Relaxed structures: Ho on InAlAs2(001)

The contact is strained to fit the semiconductor's face, in one or more orientations, and the learned potential PET-MAD chose the terminations. DFT then relaxed each cell, with the semiconductor's middle held.

A periodic cell with two interfaces (Al12As28Ho26In12), relaxed in r2SCAN:
78
Lattice="4.1556 4.1556 0 -8.3112 4.1556 0 1.4082 -2.1418 39.0934" pbc="T T T"
As -6.233 4.156 0
As -2.078 4.156 0
As 2.078 4.156 0
In -2.078 2.078 1.603
In 2.078 2.078 1.603
In -2.078 6.233 1.603
As -4.156 2.078 3.206
As 0 2.078 3.206
As -4.156 6.233 3.206
Al 0 0 4.554
Al -4.156 4.156 4.554
Al 0 4.156 4.554
As -2.114 4.15 5.843
As 2.108 4.107 5.938
As -6.217 4.268 5.949
In -2.647 6.256 7.367
In -1.891 2.094 7.456
In 2.691 2.138 7.706
As -0.373 5.527 8.756
Al 0.059 2.83 9.367
Ho -2.324 1.158 10.557
Al 2.465 2.318 10.588
Ho -5.647 3.143 10.592
Al -1.611 4.284 10.81
As 0.451 0.659 10.899
As -3.838 5.203 11.491
As -0.237 5.515 12.441
Ho 0.278 2.805 12.823
Ho 4.048 3.324 13.344
Ho -4.19 3.65 14.031
As -1.565 1.672 14.614
As 2.187 1.698 14.602
As -2.39 6.213 15.059
Ho 1.493 4.034 16.52
Ho 0.594 0.674 16.652
Ho -1.898 3.488 16.745
Ho -4.392 5.819 16.978
Ho -5.016 2.535 17.336
Ho -1.368 1.283 19.654
Ho 1.956 2.15 19.745
Ho -0.424 4.563 19.74
Ho -7.104 2.981 19.87
Ho -3.745 3.923 19.927
Ho 0.713 0.693 22.585
Ho -1.917 3.204 22.562
Ho -5.174 2.302 22.666
Ho 1.434 4.056 22.721
Ho -4.456 5.87 22.734
As -2.866 1.978 25.011
As 1.512 2.083 25.019
As -2.74 6.207 25.078
Ho -0.672 0.023 25.681
Ho -0.688 4.046 25.694
Ho -4.829 4.103 25.701
Ho 1.364 1.983 27.866
Ho -2.698 2.068 27.868
Ho -2.76 6.171 27.891
In -0.71 -0.116 28.775
In -4.832 4.09 28.804
In -0.626 4.171 28.79
As 1.385 -0.064 30.47
As -2.73 4.091 30.468
As 1.414 4.094 30.505
Al -2.747 6.169 31.846
Al -2.744 2.02 31.857
Al 1.409 2.01 31.856
As -4.826 2.016 33.176
As -0.668 2.014 33.182
As 3.489 2.011 33.176
In -0.67 -0.064 34.795
In -4.825 4.092 34.795
In -0.67 4.092 34.795
As 1.408 -0.064 36.398
As -2.747 4.092 36.398
As 1.408 4.092 36.398
Al -2.747 2.014 37.746
Al 1.408 2.014 37.746
Al -2.747 6.169 37.746

A periodic cell with two interfaces (Al24As56Ho44In24), relaxed in r2SCAN:
148
Lattice="4.1556 8.3112 0 -8.3112 8.3112 0 1.5838 -2.3934 37.5337" pbc="T T T"
As -2.078 4.156 0
As 2.078 4.156 0
As -6.233 8.311 0
As -2.078 8.311 0
As 2.078 8.311 0
As -2.078 12.467 0
In -2.078 2.078 1.603
In -6.233 6.233 1.603
In -2.078 6.233 1.603
In 2.078 6.233 1.603
In -6.233 10.389 1.603
In -2.078 10.389 1.603
As 0 2.078 3.206
As -4.156 6.233 3.206
As 0 6.233 3.206
As -4.156 10.389 3.206
As 0 10.389 3.206
As -4.156 14.545 3.206
Al 0 0 4.554
Al -4.156 4.156 4.554
Al 0 4.156 4.554
Al -4.156 8.311 4.554
Al 0 8.311 4.554
Al -4.156 12.467 4.554
As 2.079 8.351 5.822
As 2.088 4.08 5.911
As -2.1 4.173 5.857
As -2.117 8.424 5.925
As -6.189 8.307 6.01
As -2.077 12.411 5.971
In 1.919 6.255 7.34
In -1.868 2.09 7.429
In -2.504 6.283 7.376
In -2.206 14.475 7.614
In -5.896 10.406 7.677
In -2.009 10.389 7.773
As -0.308 6.412 8.774
As 0.194 1.953 9.108
As -4.472 14.442 9.094
As 0.44 9.958 9.315
As -4.269 5.96 9.433
As -4.064 10.559 9.696
Al -0.312 4.282 9.831
Al -3.06 3.875 10.06
Al 0.29 -0.42 10.653
Ho 1.181 7.508 10.822
Ho -1.533 10.871 11.167
Al -6.19 6.071 11.471
Ho -4.671 12.894 11.45
Ho -1.048 2.112 11.725
Ho -2.166 6.134 11.736
Ho -5.575 9.247 11.874
As 0.635 4.773 12.154
As -0.945 8.561 12.478
As -3.184 3.676 12.752
As -4.539 6.964 13.063
Al 3.285 7.596 13.098
Al -2.253 12.568 13.6
As -4.318 11.057 13.717
As 0.618 1.241 13.843
Ho 0.459 6.872 14.198
Ho -2.952 8.68 14.559
Ho -0.757 3.766 14.68
Ho 0.059 10.222 14.79
Ho -6.636 7.046 14.937
Ho 2.997 5.133 14.954
Ho -3.861 5.237 15.37
Ho 2.988 8.708 16.03
Ho -6.043 10.3 16.104
Ho -2.706 11.888 16.39
Ho -1.203 6.84 16.839
Ho -2.421 3.094 17.688
Ho 0.942 4.57 17.731
Ho -4.567 7.842 17.726
Ho 4.394 6.286 17.907
Ho -1.497 9.607 18.622
Ho 0.552 1.194 19.113
Ho 1.544 7.81 19.146
Ho -1.044 13.038 19.164
Ho -4.528 11.471 19.401
Ho -1.975 5.974 19.875
Ho -2.804 2.606 20.89
Ho -4.878 8.196 21.023
As -0.48 8.174 21.151
Ho 1.348 5.126 21.261
Ho 4.656 6.436 21.269
As -4.608 5.406 21.912
Ho -1.763 10.626 22.114
As -1.076 4.4 22.43
Ho 0.422 1.805 22.602
Ho -4.734 11.677 23.096
Ho -2.084 6.872 23.232
Ho 1.421 8.364 23.212
As -3.929 8.975 23.537
As 3.171 6.09 23.872
Ho -3.388 3.72 24.105
Ho -5.717 6.655 24.442
As -2.132 11.917 24.735
Ho 0.67 4.617 24.809
As -1.32 1.996 24.864
As -0.259 7.536 25.262
In 2.256 1.636 25.393
As -3.339 6.022 25.725
Ho -2.581 9.224 26.043
Ho 3.715 7.95 26.086
Ho 4.064 4.49 26.368
In 0.653 9.753 26.642
Ho -0.749 12.608 27.307
In -0.145 2.657 27.467
Ho -1.171 5.967 27.478
As -6.749 6.505 27.547
As 1.777 5.912 27.646
In -5.387 8.784 28.014
In 2.319 8.512 28.652
As -2.721 7.976 28.798
As -3.04 11.707 28.817
As -2.572 3.934 28.943
In 2.498 3.828 29.227
Al -2.643 13.93 29.922
Al 1.646 1.54 30.24
Al -2.703 5.986 30.314
Al 1.584 6.474 30.264
Al -2.634 9.861 30.331
Al -2.617 1.987 30.418
As 3.68 5.91 31.492
As -0.449 1.763 31.623
As -4.816 5.914 31.557
As -0.51 5.96 31.555
As -4.662 10.037 31.719
As -0.549 10.081 31.654
In -0.494 3.84 33.235
In 3.662 3.84 33.235
In -4.65 7.996 33.235
In -0.494 7.996 33.235
In 3.662 7.996 33.235
In -0.494 12.151 33.235
As 1.584 -0.316 34.838
As -2.572 3.84 34.838
As 1.584 3.84 34.838
As -2.572 7.996 34.838
As 1.584 7.996 34.838
As -2.572 12.151 34.838
Al 1.584 1.762 36.186
Al -2.572 5.918 36.186
Al 1.584 5.918 36.186
Al -2.572 10.073 36.186
Al 1.584 10.073 36.186
Al -2.572 14.229 36.186
